Relaxed structures from a DFT study of anatase TiO2 with 1 Ca for Ti and 2 interstitial H in 8 formula units; lowest arrangement found, stress-free

They can include metastable forms, forms that only their symmetry keeps from distorting, and reference structures, such as a clean host or a free molecule. Many lattices were held, and may come from another functional. Learned potentials proposed many of the starting structures, and made any amorphous part.

A crystal, started in the anatase structure (1 Ca, 2 H, 16 O and 7 Ti atoms), loosely relaxed in PBEsol with the lattice free:
26
Lattice="3.7114 3.8192 0.0151 3.7124 -3.8202 -0.0315 0.0199 -0.0562 -10.2099" pbc="T T T"
H 5.551 1.527 -10.098
Ti 3.721 3.705 -10.086
Ti 3.677 -0.11 -10.015
O 5.553 0.551 -9.95
O 3.986 -1.913 -9.689
O 3.408 1.914 -9.662
O 3.565 -0.055 -8.059
O 0.138 -0.049 -8.1
Ti 3.722 -1.985 -7.721
Ti 3.682 1.917 -7.697
O 5.554 -1.813 -7.263
O 5.553 1.742 -7.289
O 3.717 -2.29 -5.694
O 3.715 2.138 -5.66
Ti 5.534 -1.905 -5.26
Ti 5.535 1.744 -5.266
H 3.294 -0.076 -5.053
O 2.293 -0.075 -5.034
O 5.107 -0.077 -4.937
O 5.645 1.707 -3.386
O 1.927 1.948 -3.354
Ti 5.498 -0.08 -2.812
Ca 1.839 -0.094 -2.534
O 4.028 -0.081 -1.776
O 7.048 -0.084 -1.793
O 1.829 -0.234 -0.239

A crystal, started in the anatase structure (1 Ca, 2 H, 16 O and 7 Ti atoms), loosely relaxed in PBEsol with the lattice free:
26
Lattice="3.7393 3.8028 -0.0063 3.7404 -3.8039 0.0001 0.0077 0.0066 -10.1803" pbc="T T T"
Ti 3.583 0.022 -10.042
Ti 0.105 0.032 -9.948
O 1.851 0.503 -9.876
O 3.402 -1.864 -9.637
O 4.032 1.937 -9.64
O 3.878 0.015 -8.061
O 7.365 0.017 -8.004
Ti 3.719 -1.824 -7.66
Ti 3.765 1.903 -7.675
O 1.87 1.819 -7.272
O 1.866 -1.741 -7.209
O 3.752 -1.605 -5.642
O 3.752 1.6 -5.649
Ti 1.84 1.818 -5.262
Ti 1.832 -1.825 -5.222
O 6.059 0.004 -5.013
H 7.059 0.004 -5.028
O 1.417 0.004 -4.906
O 1.958 1.796 -3.375
O 1.947 -1.774 -3.341
Ti 1.81 0.02 -2.786
Ca 5.603 -0.002 -2.501
O 0.327 0.03 -1.757
O 3.373 0.022 -1.772
O 5.594 -0.464 -0.22
H 5.593 -1.45 -0.072

A crystal, started in the anatase structure (1 Ca, 2 H, 16 O and 7 Ti atoms), loosely relaxed in PBEsol with the lattice free:
26
Lattice="3.8709 3.76 0.0099 3.8755 -3.7644 0.014 -0.0295 0.0047 -10.0503" pbc="T T T"
Ti 0.159 0.009 -9.885
Ti 3.981 0.019 -9.871
O 3.932 -1.849 -9.378
O 3.847 1.885 -9.393
O 7.518 0.017 -7.785
O 4.115 0.033 -7.696
Ti 3.914 -1.952 -7.459
Ti 3.718 1.867 -7.458
O 1.924 -1.449 -7.151
H 1.927 -0.46 -7.22
O 1.903 1.605 -7.108
H 5.071 0.041 -6.309
O 3.836 -1.903 -5.473
O 5.628 0.053 -5.478
O 3.835 1.966 -5.497
Ti 2.012 -1.818 -4.99
Ti 1.998 1.877 -5.023
O 1.926 0.032 -4.715
O 5.89 -1.483 -3.189
O 5.888 1.562 -3.168
Ca 2.002 0.048 -2.417
Ti 5.877 0.032 -2.098
O 4.04 0.002 -1.683
O 7.705 0.006 -1.665
O 5.859 0.052 -0.127
O 1.987 -0.011 0.001

A crystal, started in the anatase structure (1 Ca, 2 H, 16 O and 7 Ti atoms), loosely relaxed in PBEsol with the lattice free:
26
Lattice="3.8654 3.7625 0.0329 3.8716 -3.7684 0.0337 -0.0834 0.0001 -10.0862" pbc="T T T"
Ti 3.691 -0.039 -9.911
Ti 7.613 -0.033 -9.885
O 3.882 -1.914 -9.424
O 3.761 1.858 -9.428
O 3.964 -0.02 -7.781
O 7.477 -0.025 -7.78
Ti 3.912 -1.999 -7.506
Ti 3.708 1.798 -7.516
H 1.882 -0.546 -7.282
O 1.872 -1.531 -7.18
O 1.869 1.598 -7.122
H 4.486 -0.01 -5.566
O 3.77 -1.981 -5.487
O 3.777 1.949 -5.494
O 5.443 0.005 -5.352
Ti 1.988 -1.856 -5.006
Ti 1.987 1.831 -5.038
O 1.903 -0.012 -4.734
O 5.865 -1.549 -3.168
O 5.871 1.539 -3.144
Ca 1.983 0.005 -2.424
Ti 5.851 -0.01 -2.101
O 4.02 -0.052 -1.676
O 3.806 3.707 -1.697
O 5.847 0.036 -0.119
O 1.973 -0.059 -0.018

A crystal, started in the anatase structure (1 Ca, 2 H, 16 O and 7 Ti atoms), relaxed in PBEsol with the lattice free:
26
Lattice="3.8092 3.7217 -0.0176 3.8054 -3.718 -0.0266 0.0527 -0.0128 -10.2469" pbc="T T T"
Ti 7.519 -0.082 -10.164
Ti 3.872 -0.085 -10.115
O 3.51 -1.909 -9.698
O 4.075 1.809 -9.704
O 0.144 -0.05 -8.131
O 3.738 -0.05 -8.097
Ti 3.794 -1.936 -7.688
Ti 3.875 1.824 -7.685
O 5.729 -1.789 -7.341
O 5.733 1.671 -7.288
O 3.872 -2.208 -5.712
O 3.88 2.093 -5.708
Ti 5.675 -1.896 -5.386
O 2.523 -0.058 -5.418
H 3.5 -0.058 -5.278
Ti 5.67 1.773 -5.285
O 5.486 -0.068 -4.937
O 1.829 -1.589 -3.382
O 1.835 1.447 -3.385
Ca 5.627 -0.087 -2.629
Ti 1.835 -0.033 -2.373
O 3.889 3.522 -1.758
O 3.586 -0.207 -1.743
O 5.644 -0.341 -0.163
O 1.84 0.532 -0.191
H 1.841 1.523 -0.09

A crystal, started in the anatase structure (1 Ca, 2 H, 16 O and 7 Ti atoms), relaxed in r2SCAN+rVV10 with the lattice free:
26
Lattice="3.8116 3.7297 -0.01 3.8085 -3.7267 -0.0258 0.0415 -0.0222 -10.2402" pbc="T T T"
Ti 3.874 -0.088 -10.101
Ti 7.519 -0.085 -10.147
O 3.512 -1.916 -9.692
O 4.069 1.811 -9.693
O 0.14 -0.054 -8.123
O 3.726 -0.055 -8.085
Ti 3.784 -1.947 -7.684
Ti 3.866 1.824 -7.678
O 5.724 -1.789 -7.338
O 5.726 1.656 -7.278
O 3.864 -2.215 -5.706
O 3.87 2.089 -5.698
Ti 5.669 -1.897 -5.378
O 2.485 -0.064 -5.432
H 3.445 -0.065 -5.275
Ti 5.664 1.764 -5.279
O 5.477 -0.074 -4.928
O 1.84 -1.602 -3.381
O 1.846 1.445 -3.381
Ca 5.642 -0.093 -2.618
Ti 1.847 -0.044 -2.377
O 3.592 -0.21 -1.739
O 3.905 3.527 -1.749
O 5.656 -0.319 -0.152
O 1.849 0.524 -0.171
H 1.849 1.497 -0.062

A crystal, started in the anatase structure (1 Ca, 2 H, 16 O and 7 Ti atoms), relaxed in LDA with the lattice free:
26
Lattice="3.7587 3.6814 -0.0146 3.754 -3.6767 -0.0243 0.0451 -0.0138 -10.1735" pbc="T T T"
Ti 7.415 -0.076 -10.088
Ti 3.792 -0.083 -10.037
O 3.412 -1.896 -9.624
O 4.033 1.782 -9.633
O 0.166 -0.052 -8.084
O 3.668 -0.054 -8.04
Ti 3.734 -1.921 -7.626
Ti 3.809 1.804 -7.627
O 5.648 -1.764 -7.286
O 5.649 1.635 -7.222
O 3.814 -2.218 -5.666
O 3.819 2.108 -5.662
O 2.535 -0.058 -5.364
Ti 5.608 -1.881 -5.331
H 3.519 -0.06 -5.205
Ti 5.601 1.764 -5.239
O 5.355 -0.066 -4.897
O 1.802 -1.579 -3.352
O 1.813 1.442 -3.362
Ca 5.542 -0.083 -2.61
Ti 1.807 -0.03 -2.351
O 3.538 -0.228 -1.73
O 3.825 3.468 -1.749
O 5.56 -0.387 -0.155
O 1.808 0.566 -0.218
H 1.809 1.573 -0.127
